Relaxed structures: Fd-3m ZnGa2O4(100) on Pnma MoO3(100)

2 cells of ZnGa2O4(100) on 5 of MoO3(100), with [010] along [02-1]; the film is strained by +4.8% and −0.9% in the plane and −2.2% along its normal. The learned potential PET-MAD placed the film on the substrate, for up to three pairs of terminations. DFT then relaxed up to 6 Å on each side of the interface, with the rest of the substrate held and the rest of the film rigid, and the same atoms of each slab alone.

The interface (36 Ga, 30 Mo, 162 O and 18 Zn atoms), relaxed in r2SCAN+rVV10:
246
Lattice="-7.3737 3.9015 0 -3.6869 -7.8029 0 0 0 53.76" pbc="T T F"
O -10.141 -3.789 7.062
O -6.455 -3.789 7.062
O -2.768 -3.789 7.062
O -6.455 0.112 7.062
O -2.768 0.112 7.062
Mo -10.141 -3.619 8.719
Mo -6.454 -3.619 8.719
Mo -2.768 -3.619 8.719
Mo -6.454 0.282 8.719
Mo -2.768 0.282 8.719
O -6.456 -5.787 8.935
O -2.769 -5.787 8.935
O -6.456 -1.886 8.935
O -2.769 -1.886 8.935
O -6.456 2.015 8.935
O -8.299 -3.917 9.26
O -4.612 -3.917 9.26
O -8.299 -0.015 9.26
O -4.612 -0.015 9.26
O -0.925 -0.015 9.26
O -10.143 -3.9 11.097
O -6.456 -3.9 11.097
O -2.77 -3.9 11.097
O -6.456 0.001 11.097
O -2.77 0.001 11.097
O -4.614 -5.923 11.396
O -8.301 -2.022 11.396
O -4.614 -2.022 11.396
O -8.3 1.88 11.396
O -4.614 1.88 11.396
Mo -8.297 -4.194 11.624
Mo -4.61 -4.194 11.624
Mo -8.297 -0.292 11.624
Mo -4.61 -0.292 11.624
Mo -0.923 -0.292 11.624
O -8.296 -4.035 13.289
O -4.609 -4.035 13.289
O -8.296 -0.134 13.289
O -4.609 -0.134 13.289
O -0.922 -0.134 13.289
O -6.452 -5.986 13.884
O -10.139 -2.085 13.884
O -6.452 -2.085 13.884
O -2.765 -2.085 13.884
O -6.452 1.817 13.884
Mo -6.452 -6.152 15.55
Mo -10.139 -2.25 15.55
Mo -6.452 -2.25 15.55
Mo -2.765 -2.25 15.55
Mo -6.452 1.651 15.55
O -10.139 -3.984 15.772
O -6.452 -3.984 15.772
O -2.765 -3.984 15.772
O -6.452 -0.082 15.772
O -2.765 -0.082 15.772
O -4.609 -5.853 16.081
O -8.296 -1.951 16.081
O -4.609 -1.951 16.081
O -0.922 -1.951 16.081
O -4.609 1.95 16.081
O -6.452 -5.852 17.901
O -2.765 -5.852 17.901
O -6.452 -1.95 17.901
O -2.765 -1.95 17.901
O -6.452 1.951 17.901
O -8.296 -3.819 18.209
O -4.609 -3.819 18.209
O -8.296 0.082 18.209
O -4.609 0.082 18.209
O -0.922 0.082 18.209
Mo -4.609 -5.553 18.431
Mo -8.296 -1.651 18.431
Mo -4.609 -1.651 18.431
Mo -0.922 -1.651 18.431
Mo -4.609 2.25 18.431
O -4.609 -5.718 20.097
O -8.296 -1.817 20.097
O -4.609 -1.817 20.097
O -0.922 -1.817 20.097
O -4.609 2.085 20.097
O -10.139 -3.767 20.692
O -6.452 -3.767 20.692
O -2.765 -3.767 20.692
O -6.452 0.134 20.692
O -2.765 0.134 20.692
Mo -10.12 -3.598 22.353
Mo -6.479 -3.587 22.35
Mo -2.745 -3.582 22.351
Mo -6.391 0.3 22.354
Mo -2.775 0.315 22.36
O -6.408 -5.755 22.567
O -2.742 -5.765 22.572
O -6.492 -1.858 22.574
O -2.724 -1.861 22.552
O -6.434 2.026 22.589
O -4.591 0.001 22.767
O -8.284 -3.943 22.895
O -4.607 -3.811 22.911
O -8.291 0.016 22.937
O -0.874 -0.011 22.889
O -6.449 -3.896 24.641
O -2.708 0.008 24.607
O -10.064 -3.935 24.72
O -2.798 -3.895 24.691
O -6.455 -0.031 24.734
O -4.553 -5.894 24.752
O -8.305 -2.049 25.026
Mo -4.608 -4.223 25.082
Mo -8.202 -0.319 25.102
Mo -0.958 -0.292 25.129
O -8.324 1.876 25.061
O -4.545 1.764 25.214
Mo -8.291 -4.263 25.307
O -4.44 -1.88 25.377
Mo -4.486 -0.218 25.898
O -4.769 -4.299 26.826
O -8.273 -0.019 26.818
O -0.97 0.219 26.751
O -7.931 -3.944 26.907
O -3.364 0.064 27.134
O -5.763 -0.553 27.298
O -6.436 2.457 27.339
O -9.736 -2.039 27.905
Ga -6.856 0.861 27.894
Ga -3.273 -4.413 28.047
O -3.143 -2.615 27.994
Zn -10.61 -3.849 28.438
Zn -5.062 -1.905 28.657
O -7.7 0.476 29.485
O -5.813 -5.417 29.573
O -6.752 -2.514 29.574
Ga -2.104 -2.351 29.624
Ga -8.619 -1.67 29.575
O -1.237 -0.494 29.644
O -4.574 1.538 29.63
Ga -7.481 -4.511 29.769
O -9.169 -3.554 29.839
Ga -2.912 0.606 29.752
O -2.78 -4.331 29.903
O -3.779 -1.163 29.892
Zn -6.094 1.005 30.752
Zn -4.41 -4.906 30.856
O -2.005 -2.231 31.598
O -8.386 -1.647 31.576
O -7.481 -4.201 31.696
Ga -6.596 -2.396 31.682
Ga -1.045 -0.477 31.682
O -2.82 0.376 31.712
O -3.78 -6.521 31.8
Ga -9.326 -3.439 31.755
O -4.8 -3.195 31.789
Ga -3.815 -1.39 31.77
O -5.68 -0.617 31.808
O -6.629 2.593 31.805
Zn -8.899 0.003 32.632
Zn -7.056 -5.838 32.732
O -9.501 -3.465 33.688
O -6.47 -2.36 33.688
O -3.971 -1.514 33.688
O -0.939 -0.409 33.688
Ga -3.838 -6.326 33.754
O -5.548 -5.286 33.82
O -3.05 -4.44 33.819
Ga -4.76 -3.4 33.754
Ga -5.681 -0.474 33.754
O -7.391 0.566 33.82
O -4.893 1.412 33.819
Ga -6.603 2.452 33.754
Zn -7.985 -2.913 34.811
Zn -2.455 -0.962 34.811
O -3.869 -6.166 35.712
O -4.728 -3.56 35.712
O -5.713 -0.314 35.712
O -6.571 2.292 35.712
Ga -5.681 -5.351 35.789
Ga -2.916 -4.376 35.788
Ga -7.524 0.502 35.789
Ga -4.759 1.476 35.788
O -7.493 -4.536 35.864
O -1.963 -2.585 35.864
O -8.478 -1.289 35.864
O -2.947 0.661 35.864
Zn -10.75 -3.888 36.766
Zn -5.22 -1.937 36.766
O -5.815 -5.416 37.757
Ga -7.525 -4.375 37.823
O -2.783 -4.311 37.757
Ga -1.994 -2.425 37.823
Ga -8.447 -1.45 37.823
O -7.658 0.437 37.757
Ga -2.916 0.501 37.823
O -4.626 1.541 37.757
O -9.235 -3.335 37.889
O -6.737 -2.49 37.889
O -3.704 -1.385 37.889
O -1.206 -0.539 37.889
Zn -4.298 -4.864 38.88
Zn -6.142 0.989 38.88
O -7.556 -4.216 39.781
O -2.026 -2.265 39.781
O -8.415 -1.61 39.781
O -2.884 0.341 39.781
O -3.806 -6.486 39.934
Ga -9.368 -3.4 39.858
O -4.791 -3.24 39.933
Ga -6.603 -2.425 39.858
Ga -3.837 -1.449 39.858
O -5.65 -0.634 39.934
Ga -1.072 -0.474 39.858
O -6.634 2.612 39.933
Zn -6.994 -5.816 40.821
Zn -8.837 0.036 40.821
O -3.041 -4.469 41.829
O -9.517 -3.448 41.829
O -6.46 -2.356 41.831
O -3.986 -1.497 41.829
O -0.93 -0.405 41.831
O -4.885 1.383 41.829
Ga -3.864 -6.339 41.889
Ga -4.775 -3.43 41.881
Ga -5.708 -0.486 41.889
Ga -6.618 2.423 41.881
O -5.516 -5.287 42.01
O -7.359 0.565 42.01
Zn -8.013 -2.792 42.935
Zn -2.483 -0.841 42.935
Ga -2.775 -4.356 43.696
Ga -4.619 1.496 43.696
O -4.591 -3.565 43.824
O -6.434 2.287 43.824
O -3.776 -6.144 43.922
O -7.54 -4.505 43.902
O -2.01 -2.554 43.902
O -5.62 -0.292 43.922
O -8.458 -1.182 43.988
O -2.927 0.768 43.988
Ga -5.62 -5.354 44.13
Ga -7.464 0.498 44.13
Zn -10.24 -3.756 44.776
Zn -4.71 -1.805 44.776
Ga -7.528 -4.253 45.841
Ga -1.997 -2.302 45.841
O -5.893 -4.849 45.942
O -7.736 1.003 45.942
O -9.13 -3.78 46.27
O -3.599 -1.829 46.27

The strained slab of Fd-3m ZnGa2O4(100) alone (36 Ga, 72 O and 18 Zn atoms), relaxed in r2SCAN+rVV10:
126
Lattice="-7.3737 3.9015 0 -3.6869 -7.8029 0 0 0 32" pbc="T T F"
O -3.437 -6.324 6.561
O -5.712 -0.907 6.598
O -6.536 2.262 6.637
O -3.029 -2.98 7.119
Ga -6.151 0.676 7.147
Ga -3.171 -4.753 7.153
Zn -10.549 -3.991 7.591
Zn -4.789 -2.036 7.707
Ga -1.856 -2.586 8.716
O -7.482 0.233 8.677
O -4.431 1.322 8.742
O -5.68 -5.614 8.822
O -1.067 -0.695 8.848
O -2.469 -4.711 8.932
O -8.919 -3.548 8.893
O -6.465 -2.729 8.901
Ga -7.319 -4.663 8.957
Ga -8.109 -1.645 8.983
O -3.512 -1.412 9.039
Ga -2.729 0.408 9.006
Zn -4.143 -5.142 9.964
Zn -5.918 0.769 9.965
O -1.789 -2.484 10.749
O -7.334 -4.429 10.88
Ga -9.135 -3.61 10.892
Ga -6.335 -2.668 10.9
O -8.135 -1.84 10.885
Ga -3.587 -1.648 10.928
Ga -0.839 -0.717 10.857
O -2.625 0.147 10.922
O -3.568 -6.739 10.973
O -4.54 -3.463 10.975
O -5.433 -0.852 10.993
O -6.406 2.396 10.961
Zn -6.834 -6.043 11.923
Zn -8.685 -0.176 11.863
Ga -3.602 -6.553 12.935
O -9.266 -3.692 12.869
Ga -4.524 -3.627 12.935
O -6.234 -2.587 12.869
O -3.736 -1.741 12.869
Ga -5.446 -0.701 12.935
O -0.704 -0.636 12.869
Ga -6.368 2.226 12.935
O -5.312 -5.513 13.001
O -2.814 -4.667 13.001
O -7.156 0.34 13.001
O -4.658 1.185 13.001
Zn -7.75 -3.139 13.992
Zn -2.219 -1.189 13.992
O -3.634 -6.393 14.893
O -4.492 -3.787 14.893
O -5.477 -0.541 14.893
O -6.336 2.065 14.893
Ga -5.445 -5.577 14.97
O -7.258 -4.762 15.046
Ga -2.68 -4.602 14.97
O -1.727 -2.812 15.046
O -8.242 -1.516 15.045
Ga -7.289 0.275 14.97
O -2.712 0.435 15.045
Ga -4.524 1.25 14.97
Zn -10.515 -4.114 15.947
Zn -4.984 -2.164 15.947
O -5.579 -5.642 16.938
O -2.547 -4.537 16.938
O -7.423 0.21 16.938
O -4.391 1.315 16.938
Ga -7.289 -4.602 17.004
Ga -1.759 -2.651 17.004
Ga -8.211 -1.676 17.004
Ga -2.681 0.275 17.004
O -8.999 -3.562 17.07
O -6.501 -2.716 17.07
O -3.469 -1.611 17.07
O -0.971 -0.765 17.07
Zn -4.063 -5.09 18.061
Zn -5.906 0.762 18.061
O -7.321 -4.442 18.962
Ga -9.132 -3.626 19.039
Ga -6.367 -2.652 19.039
O -1.79 -2.491 18.962
O -8.179 -1.836 18.962
Ga -3.602 -1.676 19.039
Ga -0.837 -0.701 19.039
O -2.649 0.115 18.962
O -3.571 -6.713 19.115
O -4.555 -3.467 19.115
O -5.414 -0.861 19.115
O -6.399 2.386 19.115
Zn -6.758 -6.043 20.002
Zn -8.601 -0.19 20.002
O -2.806 -4.696 21.011
O -9.281 -3.675 21.01
O -6.225 -2.582 21.012
O -3.751 -1.724 21.01
O -0.694 -0.632 21.012
O -4.649 1.156 21.011
Ga -3.629 -6.565 21.07
Ga -4.539 -3.656 21.062
Ga -5.472 -0.713 21.07
Ga -6.383 2.196 21.062
O -5.28 -5.513 21.191
O -7.124 0.339 21.191
Zn -7.778 -3.018 22.116
Zn -2.247 -1.067 22.116
Ga -2.54 -4.582 22.877
Ga -4.383 1.27 22.877
O -4.355 -3.792 23.006
O -6.199 2.06 23.006
O -3.541 -6.37 23.103
O -7.304 -4.731 23.083
O -1.774 -2.78 23.083
O -5.384 -0.518 23.103
O -8.222 -1.409 23.169
O -2.692 0.542 23.169
Ga -5.385 -5.581 23.311
Ga -7.228 0.272 23.311
Zn -10.004 -3.982 23.957
Zn -4.474 -2.031 23.957
Ga -7.292 -4.479 25.022
Ga -1.762 -2.529 25.022
O -5.658 -5.076 25.123
O -7.501 0.776 25.123
O -8.894 -4.006 25.451
O -3.364 -2.056 25.451

The interface (36 Ga, 30 Mo, 162 O and 18 Zn atoms), relaxed in r2SCAN+rVV10:
246
Lattice="-7.3737 3.9015 0 -3.6869 -7.8029 0 0 0 53.76" pbc="T T F"
O -10.141 -3.789 7.088
O -6.455 -3.789 7.088
O -2.768 -3.789 7.088
O -6.455 0.112 7.088
O -2.768 0.112 7.088
Mo -10.141 -3.619 8.744
Mo -6.454 -3.619 8.744
Mo -2.768 -3.619 8.744
Mo -6.454 0.282 8.744
Mo -2.768 0.282 8.744
O -6.456 -5.787 8.96
O -2.769 -5.787 8.96
O -6.456 -1.886 8.96
O -2.769 -1.886 8.96
O -6.456 2.015 8.96
O -8.299 -3.917 9.285
O -4.612 -3.917 9.285
O -8.299 -0.015 9.285
O -4.612 -0.015 9.285
O -0.925 -0.015 9.285
O -10.143 -3.9 11.122
O -6.456 -3.9 11.122
O -2.77 -3.9 11.122
O -6.456 0.001 11.122
O -2.77 0.001 11.122
O -4.614 -5.923 11.422
O -8.301 -2.022 11.422
O -4.614 -2.022 11.422
O -8.3 1.88 11.422
O -4.614 1.88 11.422
Mo -8.297 -4.194 11.649
Mo -4.61 -4.194 11.649
Mo -8.297 -0.292 11.649
Mo -4.61 -0.292 11.649
Mo -0.923 -0.292 11.649
O -8.296 -4.035 13.314
O -4.609 -4.035 13.314
O -8.296 -0.134 13.314
O -4.609 -0.134 13.314
O -0.922 -0.134 13.314
O -6.452 -5.986 13.909
O -10.139 -2.085 13.909
O -6.452 -2.085 13.909
O -2.765 -2.085 13.909
O -6.452 1.817 13.909
Mo -6.452 -6.152 15.575
Mo -10.139 -2.25 15.575
Mo -6.452 -2.25 15.575
Mo -2.765 -2.25 15.575
Mo -6.452 1.651 15.575
O -10.139 -3.984 15.798
O -6.452 -3.984 15.798
O -2.765 -3.984 15.798
O -6.452 -0.082 15.798
O -2.765 -0.082 15.798
O -4.609 -5.853 16.106
O -8.296 -1.951 16.106
O -4.609 -1.951 16.106
O -0.922 -1.951 16.106
O -4.609 1.95 16.106
O -6.452 -5.852 17.926
O -2.765 -5.852 17.926
O -6.452 -1.95 17.926
O -2.765 -1.95 17.926
O -6.452 1.951 17.926
O -8.296 -3.819 18.234
O -4.609 -3.819 18.234
O -8.296 0.082 18.234
O -4.609 0.082 18.234
O -0.922 0.082 18.234
Mo -4.609 -5.553 18.457
Mo -8.296 -1.651 18.457
Mo -4.609 -1.651 18.457
Mo -0.922 -1.651 18.457
Mo -4.609 2.25 18.457
O -4.609 -5.718 20.123
O -8.296 -1.817 20.123
O -4.609 -1.817 20.123
O -0.922 -1.817 20.123
O -4.609 2.085 20.123
O -10.139 -3.767 20.717
O -6.452 -3.767 20.717
O -2.765 -3.767 20.717
O -6.452 0.134 20.717
O -2.765 0.134 20.717
Mo -10.113 -3.605 22.38
Mo -6.507 -3.589 22.387
Mo -2.794 -3.605 22.377
Mo -6.453 0.308 22.381
Mo -2.73 0.322 22.374
O -6.445 -5.757 22.573
O -2.764 -5.774 22.62
O -6.453 -1.854 22.594
O -2.766 -1.876 22.606
O -6.48 2.033 22.614
O -8.312 -3.897 22.793
O -4.583 -3.89 22.894
O -4.616 0.029 22.934
O -0.927 -0.01 22.904
O -8.302 -0.029 23.006
O -6.352 -3.842 24.639
O -6.416 0.003 24.632
O -2.86 0.064 24.639
O -4.709 -5.992 24.844
O -2.778 -3.958 24.82
O -10.244 -3.858 24.928
O -1.019 -1.984 24.955
Mo -4.752 -4.291 25.18
O -8.297 -2.006 25.227
O -4.558 -2.003 25.178
Mo -8.339 -0.315 25.156
Mo -4.619 -0.284 25.153
Mo -0.986 -0.276 25.259
O -4.635 2.112 25.294
Mo -8.851 -4.393 26.321
O -7.919 0.138 26.806
O -4.738 -4.372 26.921
O -1.301 -0.141 26.916
O -4.736 0.059 26.862
O -7.46 -3.919 27.168
O -9.944 -2.713 27.528
O -6.044 2.307 27.511
Ga -6.376 0.407 27.932
Ga -3.303 -5.108 28.249
O -2.896 -3.301 28.29
O -6.229 -1.386 28.382
Zn -4.464 -2.238 28.782
Zn -9.975 -4.033 28.958
O -4.754 -5.657 29.58
O -6.999 0.757 29.629
Ga -1.547 -2.961 29.728
Ga -7.478 -1.961 29.707
O -9.178 -1.032 29.819
O -3.63 1.283 29.768
O -8.27 -3.756 29.897
O -0.428 -0.603 29.934
Ga -2.066 0.269 29.945
Ga -6.551 -4.81 29.953
O -5.758 -3.098 30.021
O -2.926 -1.494 29.962
Zn -5.294 0.744 30.831
Zn -3.405 -5.216 31.054
O -1.248 -2.604 31.725
O -7.485 -1.94 31.733
Ga -7.604 3.053 31.847
O -6.691 -4.58 31.895
Ga -8.475 -3.722 31.888
Ga -5.726 -2.775 31.91
Ga -2.992 -1.696 31.901
O -4.827 -0.92 31.936
O -2.008 0.052 31.897
O -5.785 2.302 31.948
O -3.896 -3.556 31.98
O -10.282 -2.931 31.984
Zn -8.043 -0.309 32.804
Zn -6.205 -6.17 32.926
O -8.64 -3.787 33.852
Ga -3.898 -3.723 33.918
Ga -10.35 -2.747 33.918
O -5.608 -2.682 33.852
O -3.11 -1.837 33.852
Ga -4.82 -0.796 33.918
Ga -5.742 2.13 33.918
O -7.452 3.17 33.852
O -4.686 -5.608 33.984
O -9.562 -0.861 33.984
O -6.53 0.244 33.984
O -4.032 1.089 33.984
Zn -7.124 -3.235 34.975
Zn -1.594 -1.284 34.975
O -3.866 -3.883 35.876
O -10.382 -2.587 35.876
O -4.851 -0.637 35.876
O -5.71 1.97 35.876
Ga -4.819 -5.673 35.953
O -6.632 -4.858 36.029
O -7.616 -1.612 36.029
Ga -9.428 -0.797 35.953
Ga -6.663 0.179 35.953
O -2.086 0.339 36.029
O -8.475 0.994 36.029
Ga -3.898 1.154 35.953
Zn -9.889 -4.21 36.93
Zn -4.358 -2.26 36.93
O -4.953 -5.738 37.921
O -9.295 -0.732 37.921
O -6.797 0.114 37.921
O -3.765 1.219 37.921
Ga -6.663 -4.698 37.987
Ga -7.585 -1.772 37.987
Ga -2.055 0.179 37.987
Ga -8.507 1.154 37.987
O -8.373 -3.658 38.053
O -5.875 -2.812 38.053
O -2.843 -1.707 38.053
O -7.719 3.04 38.053
Zn -3.437 -5.186 39.044
Zn -5.28 0.666 39.044
O -6.695 -4.538 39.945
O -7.553 -1.932 39.945
O -2.023 0.019 39.945
O -8.538 1.314 39.945
Ga -8.506 -3.722 40.022
Ga -5.741 -2.748 40.022
Ga -2.976 -1.771 40.022
Ga -7.585 3.105 40.022
O -3.929 -3.562 40.098
O -10.319 -2.907 40.098
O -4.788 -0.957 40.098
O -5.773 2.29 40.098
Zn -6.197 -6.159 40.952
Zn -8.04 -0.307 40.952
O -8.642 -3.784 42.002
Ga -3.882 -3.721 42.048
O -5.606 -2.684 42.003
O -3.112 -1.833 42.002
Ga -5.726 2.131 42.048
O -7.449 3.168 42.003
O -4.685 -5.587 42.062
Ga -10.364 -2.761 42.062
O -9.557 -0.88 42.051
Ga -4.834 -0.81 42.062
O -6.529 0.265 42.062
O -4.027 1.07 42.051
Zn -7.161 -3.152 43.121
Zn -1.63 -1.201 43.121
Ga -4.859 -5.653 43.997
O -3.796 -3.96 44.004
Ga -9.366 -0.838 43.978
Ga -6.702 0.199 43.997
Ga -3.836 1.112 43.978
O -5.64 1.893 44.004
O -10.413 -2.556 44.05
O -7.605 -1.484 44.14
O -4.883 -0.606 44.05
O -2.075 0.466 44.14
O -6.653 -4.879 44.256
O -8.497 0.973 44.256
Zn -9.879 -4.266 45.233
Zn -4.349 -2.315 45.233
Ga -6.904 -3.768 45.966
Ga -1.374 -1.817 45.966
O -8.551 -3.452 46.224
O -3.021 -1.501 46.224
O -5.271 -3.486 46.37
O -7.114 2.366 46.37

The strained slab of Fd-3m ZnGa2O4(100) alone (36 Ga, 72 O and 18 Zn atoms), relaxed in r2SCAN+rVV10:
126
Lattice="-7.3737 3.9015 0 -3.6869 -7.8029 0 0 0 32" pbc="T T F"
O -3.548 -3.17 6.629
O -5.819 2.251 6.592
O -10.093 -2.436 6.669
Ga -3.104 -4.75 7.178
O -6.225 -1.092 7.152
Ga -6.083 0.681 7.186
Zn -9.766 -3.984 7.625
Zn -4.465 -2.038 7.741
Ga -7.397 -1.487 8.749
O -9.146 -0.405 8.707
O -4.823 -5.395 8.777
O -8.188 -3.377 8.88
O -2.79 -1.345 8.934
O -0.336 -0.526 8.926
O -3.575 1.541 8.855
Ga -6.526 -4.481 9.039
O -6.786 0.639 8.965
Ga -1.936 0.59 8.99
Ga -8.52 1.473 9.016
O -5.742 -2.662 9.073
Zn -3.336 -4.842 9.998
Zn -5.112 1.069 9.997
O -7.465 -1.589 10.783
Ga -8.416 -3.357 10.89
O -1.12 -2.235 10.918
Ga -2.919 -1.406 10.933
O -1.921 0.355 10.914
Ga -7.494 3.437 10.925
O -6.629 -4.22 10.956
O -3.822 -3.221 11.026
O -10.222 -2.568 10.994
Ga -5.668 -2.426 10.961
O -4.715 -0.611 11.008
O -5.687 2.665 11.007
Zn -7.943 0.004 11.897
Zn -6.107 -5.834 11.956
O -8.55 -3.438 12.902
O -5.518 -2.333 12.902
O -3.02 -1.487 12.902
O -7.362 3.519 12.902
O -4.596 -5.259 13.034
O -2.098 -4.413 13.034
Ga -3.808 -3.373 12.968
Ga -10.26 -2.398 12.968
Ga -4.73 -0.447 12.968
O -6.44 0.593 13.034
O -3.942 1.439 13.034
Ga -5.652 2.479 12.968
Zn -7.034 -2.886 14.025
Zn -1.504 -0.935 14.025
O -2.918 -6.139 14.926
O -3.776 -3.533 14.926
O -4.761 -0.287 14.926
O -5.62 2.319 14.926
Ga -4.729 -5.324 15.003
Ga -9.338 -0.447 15.003
Ga -6.573 0.529 15.003
Ga -3.808 1.503 15.003
O -6.542 -4.509 15.079
O -7.526 -1.262 15.079
O -1.996 0.689 15.079
O -8.385 1.344 15.079
Zn -9.799 -3.861 15.98
Zn -4.268 -1.91 15.98
O -4.863 -5.389 16.971
Ga -6.573 -4.348 17.037
Ga -7.495 -1.422 17.037
O -9.205 -0.382 16.971
O -6.707 0.464 16.971
Ga -1.965 0.528 17.037
Ga -8.417 1.504 17.037
O -3.675 1.568 16.971
O -8.283 -3.308 17.103
O -5.785 -2.463 17.103
O -2.753 -1.358 17.103
O -0.255 -0.512 17.103
Zn -3.347 -4.837 18.094
Zn -5.19 1.016 18.094
O -6.605 -4.189 18.995
O -1.075 -2.238 18.995
O -7.463 -1.582 18.995
O -1.933 0.368 18.995
Ga -8.416 -3.373 19.072
O -3.839 -3.213 19.148
O -10.229 -2.558 19.148
Ga -5.651 -2.398 19.072
Ga -2.886 -1.422 19.072
O -4.698 -0.607 19.148
O -5.683 2.639 19.148
Ga -7.495 3.454 19.072
Zn -6.107 -5.81 20.002
Zn -7.95 0.042 20.002
O -4.595 -5.238 21.112
O -2.093 -4.433 21.101
O -8.552 -3.435 21.052
Ga -3.792 -3.372 21.098
Ga -10.274 -2.412 21.112
O -5.516 -2.334 21.053
O -3.022 -1.484 21.052
Ga -4.744 -0.461 21.112
O -6.439 0.614 21.112
O -3.937 1.42 21.101
Ga -5.636 2.48 21.098
O -7.359 3.518 21.053
Zn -7.071 -2.803 22.171
Zn -1.54 -0.852 22.171
Ga -4.769 -5.304 23.047
Ga -9.276 -0.489 23.028
Ga -6.612 0.548 23.047
Ga -3.746 1.462 23.028
O -2.949 -6.109 23.1
O -3.706 -3.61 23.054
O -4.793 -0.256 23.1
O -5.55 2.242 23.054
O -7.515 -1.135 23.19
O -1.985 0.816 23.19
O -6.563 -4.53 23.306
O -8.407 1.322 23.306
Zn -9.789 -3.916 24.283
Zn -4.259 -1.966 24.283
Ga -6.814 -3.418 25.016
Ga -1.284 -1.468 25.016
O -8.461 -3.102 25.274
O -2.931 -1.152 25.274
O -5.181 -3.137 25.42
O -7.024 2.716 25.42
